Relaxed crystal structures

Mn4SiO6 (I-4), relaxed in r2SCAN+U:
{"group": "I-4", "cell": {"a": 5.925, "c": 7.912}, "sites": [["Mn", "8g", 0.2123, 0.832, 0.1609], ["Si", "2b", 0, 0, 0.5], ["O", "2a", 0, 0, 0], ["O", "2d", 0, 0.5, 0.75], ["O", "8g", 0.009, 0.7783, 0.3785]]}

Mn4TiO6 (I-4), relaxed in r2SCAN+U:
{"group": "I-4", "cell": {"a": 5.976, "c": 8.319}, "sites": [["Mn", "8g", 0.2022, 0.8387, 0.1663], ["Ti", "2b", 0, 0, 0.5], ["O", "2a", 0, 0, 0], ["O", "2d", 0, 0.5, 0.75], ["O", "8g", -0.0054, 0.7652, 0.3634]]}

Mn5O2(BO3)2 (C2), relaxed in r2SCAN+U:
{"group": "C2", "cell": {"a": 10.629, "b": 5.814, "c": 5.791, "beta": 101.86}, "sites": [["Mn", "2a", 0, 0, 0], ["Mn", "4c", 0.1751, 0.8375, 0.5334], ["Mn", "4c", 0.1953, 0.5337, 0.9805], ["B", "4c", 0.0655, 0.3359, 0.3], ["O", "4c", 0.0624, 0.325, 0.7827], ["O", "4c", 0.1372, 0.1299, 0.3203], ["O", "4c", 0.1389, 0.5366, 0.3287], ["O", "4c", 0.1453, 0.8496, 0.8691]]}
